Relaxed surfaces of BaNi2V2O8 (R-3)

Miller indices refer to the conventional cell with roughly a = 5.0 Å, c = 22.4 Å. A slab's termination, or an adsorbate's site, needn't be the most stable one. Unless it was free, the lattice is the bulk crystal's, which may come from another functional.

A (0001) slab (2 Ba, 4 Ni, 16 O and 4 V atoms), relaxed in r2SCAN:
26
Lattice="4.9895 0 0 0 8.6421 0 0 0 23.3834" pbc="T T F"
O 2.47 1.117 8.318
O 0.081 6.064 8.324
Ba 4.983 8.596 8.303
V 2.496 1.433 9.985
V 0.003 5.765 9.965
O 4.15 4.319 10.437
O 4.165 1.378 10.481
O 1.682 2.862 10.466
O 1.636 0.068 10.63
O 1.61 5.785 10.6
O 4.195 7.229 10.555
Ni 0.006 2.898 11.569
Ni 2.499 4.329 11.639
Ni 2.491 7.196 11.746
Ni 4.985 8.626 11.816
O 3.354 2.814 12.756
O 0.795 4.295 12.831
O 3.38 5.739 12.785
O 3.308 0.02 12.919
O 0.825 1.504 12.904
O 0.84 7.205 12.948
V 2.494 1.449 13.4
V 4.988 5.759 13.42
O 2.521 1.765 15.067
Ba 0.008 2.928 15.083
O 4.909 5.46 15.062

A (0001) slab with OH added as an adsorbate (2 Ba, 1 H, 4 Ni, 17 O and 4 V atoms, net moment 1 μB), relaxed in r2SCAN with the first 15 atoms held:
28
Lattice="4.9895 0 0 0 8.6421 0 0 0 23.3834" pbc="T T F"
O 2.47 1.117 7.068
O 0.081 6.064 7.074
Ba 4.983 8.596 7.053
V 2.496 1.433 8.735
V 0.003 5.765 8.715
O 4.165 1.378 9.231
O 1.682 2.862 9.216
O 4.15 4.319 9.187
O 4.195 7.229 9.305
O 1.636 0.068 9.38
O 1.61 5.785 9.35
Ni 0.006 2.898 10.319
Ni 2.499 4.329 10.389
Ni 2.491 7.196 10.496
Ni 4.985 8.626 10.566
O 3.343 2.828 11.5
O 3.372 5.744 11.506
O 0.806 1.513 11.637
O 0.8 4.302 11.557
O 0.877 7.221 11.623
O 3.306 8.615 11.572
V 2.491 1.425 12.117
V 0.011 5.768 12.128
O 2.571 1.512 13.755
O 4.933 5.61 13.756
Ba 0.022 3.025 14.117
H 2.537 4.928 14.747
O 2.51 3.972 14.897

A (0001) slab (2 Ba, 4 Ni, 16 O and 4 V atoms), relaxed in HSE06+D4 with the first 15 atoms held:
26
Lattice="4.9895 0 0 0 8.6421 0 0 0 23.3834" pbc="T T F"
O 2.47 1.117 7.068
O 0.081 6.064 7.074
Ba 4.983 8.596 7.053
V 2.496 1.433 8.735
V 0.003 5.765 8.715
O 4.165 1.378 9.231
O 1.682 2.862 9.216
O 4.15 4.319 9.187
O 4.195 7.229 9.305
O 1.636 0.068 9.38
O 1.61 5.785 9.35
Ni 0.006 2.898 10.319
Ni 2.499 4.329 10.389
Ni 2.491 7.196 10.496
Ni 4.985 8.626 10.566
O 3.348 2.797 11.515
O 3.4 5.74 11.543
O 0.785 4.309 11.594
O 3.298 0.038 11.685
O 0.843 1.507 11.667
O 0.829 7.193 11.71
V 2.495 1.45 12.155
V 4.987 5.763 12.173
O 2.526 1.765 13.802
Ba 0.01 2.941 13.796
O 4.905 5.466 13.797
